Relaxed structures: Amm2 BaTiO3(010) on Pbam Bi2Al4O9(010)

2 cells of BaTiO3(010) on 1 of Bi2Al4O9(010), with [001] along [001]; the film is strained by −0.1% and −3.1% in the plane and +1.7% along its normal. The learned potential PET-MAD placed the film on the substrate, for up to three pairs of terminations. DFT then relaxed up to 6 Å on each side of the interface, with the rest of the substrate held and the rest of the film rigid, and the same atoms of each slab alone.

The interface (20 Al, 14 Ba, 10 Bi, 87 O and 14 Ti atoms), relaxed in r2SCAN+rVV10:
145
Lattice="5.6766 0 0 0 7.6954 0 0 0 56" pbc="T T F"
Bi 5.572 1.95 6.55
O 1.671 2.85 6.796
O 4.438 3.17 7.723
Al 2.818 2.617 8.081
O 0.07 0.734 8.307
O 2.887 0.828 8.369
Al 1.49 7.62 9.235
Al 4.265 7.638 9.243
O 2.351 3.442 9.552
O 2.864 6.432 9.613
O 0.027 6.534 9.696
Bi 0.128 2.687 10.438
Al 2.767 4.877 10.453
O 1.446 0.922 10.79
O 4.269 0.934 10.781
O 4.231 4.781 11.479
O 1.386 4.856 11.57
Bi 5.615 6.415 11.838
Al 2.868 1.151 11.865
O 2.83 2.782 12.491
O 0 2.746 12.626
O 2.838 0 13.18
Al 1.477 3.848 13.18
Al 4.199 3.848 13.18
O 0 4.949 13.734
O 2.838 4.905 13.886
Bi 0 1.285 14.517
Al 2.838 6.551 14.493
O 1.421 2.874 14.85
O 4.256 2.874 14.85
O 1.421 6.722 15.561
O 4.256 6.722 15.561
Al 2.838 2.703 15.917
Bi 0 5.132 15.893
O 2.838 1.058 16.525
O 0 1.102 16.676
Al 1.477 0 17.231
Al 4.199 0 17.231
O 2.838 3.848 17.231
O 0 6.594 17.785
O 2.838 6.638 17.936
Al 2.838 4.992 18.544
Bi 0 2.563 18.568
O 1.421 0.974 18.901
O 4.256 0.974 18.901
O 1.421 4.821 19.612
O 4.256 4.821 19.612
Bi 0 6.411 19.944
Al 2.838 1.145 19.968
O 2.838 2.79 20.576
O 0 2.746 20.727
O 2.838 0 21.282
Al 1.477 3.848 21.282
Al 4.199 3.848 21.282
O 0.016 4.942 21.874
O 2.837 4.899 21.974
Al 2.872 6.534 22.569
Bi 5.619 1.306 22.656
O 1.406 2.831 22.913
O 4.221 2.905 23
O 1.467 6.763 23.642
O 4.26 6.747 23.657
Al 2.77 2.808 24.047
Bi 0.118 5.056 24.069
O 0.028 1.16 24.831
O 2.871 1.239 24.895
O 2.379 4.215 25.017
Al 1.484 0.024 25.205
Al 4.287 7.69 25.209
O 0.089 6.731 25.935
O 2.894 6.853 26.14
Al 2.829 5.082 26.472
O 4.377 4.453 26.998
O 1.752 4.76 27.85
Bi 5.616 5.809 28.07
Ba 3.346 2.705 28.929
O 4.773 0.659 29.651
O 4.866 4.49 29.726
O 0.852 2.547 30.783
O 0.718 6.407 30.811
Ti 0.272 0.702 30.999
Ba 3.337 6.414 31.005
Ti 0.405 4.386 31.141
O 1.994 0.604 32.416
O 4.838 0.624 32.399
O 2.008 4.497 32.379
O 4.882 4.457 32.434
Ti 3.217 0.658 33.768
Ti 3.239 4.445 33.812
O 3.452 6.387 33.78
Ba 0.501 2.52 33.882
O 3.43 2.556 33.893
Ba 0.504 6.414 33.882
O 2.011 0.616 35.216
O 2.003 4.483 35.202
O 4.864 0.623 35.329
O 4.851 4.476 35.322
Ti 0.416 0.603 36.712
Ba 3.34 2.546 36.711
O 0.61 2.556 36.712
Ti 0.416 4.451 36.712
O 0.61 6.404 36.712
Ba 3.34 6.394 36.711
O 4.865 0.638 38.118
O 4.865 4.486 38.118
O 2.026 0.638 38.188
O 2.026 4.486 38.188
Ti 3.254 0.603 39.593
Ba 0.501 2.546 39.592
O 3.448 2.556 39.593
Ti 3.254 4.451 39.593
Ba 0.501 6.394 39.592
O 3.448 6.404 39.593
O 2.026 0.638 40.999
O 2.026 4.486 40.999
O 4.864 0.638 41.069
O 4.864 4.486 41.069
Ti 0.416 0.603 42.475
Ba 3.34 2.546 42.473
O 0.61 2.556 42.474
Ti 0.416 4.451 42.475
O 0.61 6.404 42.474
Ba 3.34 6.394 42.473
O 4.865 0.638 43.88
O 4.865 4.486 43.88
O 2.026 0.638 43.95
O 2.026 4.486 43.95
Ba 0.515 2.554 45.319
Ba 0.515 6.402 45.319
Ti 3.247 0.627 45.375
O 3.447 2.56 45.362
Ti 3.247 4.475 45.375
O 3.447 6.407 45.362
O 2.066 0.633 46.801
O 4.84 0.634 46.758
O 2.066 4.481 46.801
O 4.84 4.482 46.758
Ti 0.286 0.629 48.178
Ti 0.286 4.477 48.178
O 0.722 2.556 48.292
Ba 3.343 2.554 48.342
O 0.722 6.404 48.292
Ba 3.343 6.402 48.342
O 4.756 0.632 49.426
O 4.756 4.48 49.426

The strained slab of Amm2 BaTiO3(010) alone (14 Ba, 42 O and 14 Ti atoms), relaxed in r2SCAN+rVV10:
70
Lattice="5.6766 0 0 0 7.6954 0 0 0 33.6" pbc="T T F"
O 4.756 0.63 6.982
O 4.756 4.478 6.982
O 0.733 2.554 8.108
Ba 3.361 2.553 8.069
O 0.733 6.401 8.109
Ba 3.361 6.401 8.07
Ti 0.301 0.629 8.215
Ti 0.301 4.477 8.215
O 2.079 0.63 9.587
O 4.858 0.63 9.643
O 2.079 4.478 9.587
O 4.858 4.477 9.643
Ti 3.264 0.629 11.02
O 3.46 2.554 11.027
Ti 3.264 4.476 11.02
O 3.46 6.402 11.027
Ba 0.532 2.552 11.063
Ba 0.532 6.399 11.063
O 2.021 0.631 12.42
O 2.021 4.479 12.42
O 4.869 0.631 12.53
O 4.87 4.479 12.53
Ti 0.434 0.609 13.918
O 0.628 2.561 13.918
Ba 3.357 2.551 13.916
Ti 0.434 4.456 13.918
O 0.628 6.409 13.918
Ba 3.357 6.399 13.916
O 4.883 0.643 15.323
O 4.883 4.491 15.323
O 2.043 0.643 15.393
O 2.043 4.491 15.393
Ti 3.272 0.609 16.799
Ba 0.519 2.551 16.797
O 3.466 2.561 16.799
Ti 3.272 4.456 16.799
Ba 0.519 6.399 16.797
O 3.466 6.409 16.799
O 2.044 0.643 18.204
O 2.044 4.491 18.204
O 4.882 0.643 18.274
O 4.882 4.491 18.274
Ti 0.434 0.609 19.68
O 0.628 2.561 19.68
Ba 3.357 2.551 19.679
Ti 0.434 4.456 19.68
O 0.628 6.409 19.68
Ba 3.357 6.399 19.679
O 4.883 0.643 21.085
O 4.883 4.491 21.085
O 2.043 0.643 21.156
O 2.043 4.491 21.156
Ba 0.533 2.559 22.524
Ba 0.533 6.407 22.524
Ti 3.265 0.632 22.581
O 3.465 2.565 22.568
Ti 3.265 4.48 22.581
O 3.465 6.413 22.568
O 2.083 0.638 24.007
O 4.858 0.64 23.963
O 2.083 4.486 24.007
O 4.858 4.487 23.963
Ti 0.304 0.635 25.383
Ti 0.304 4.482 25.383
O 0.74 2.562 25.498
Ba 3.361 2.559 25.547
O 0.74 6.409 25.498
Ba 3.361 6.407 25.547
O 4.773 0.637 26.631
O 4.773 4.485 26.631
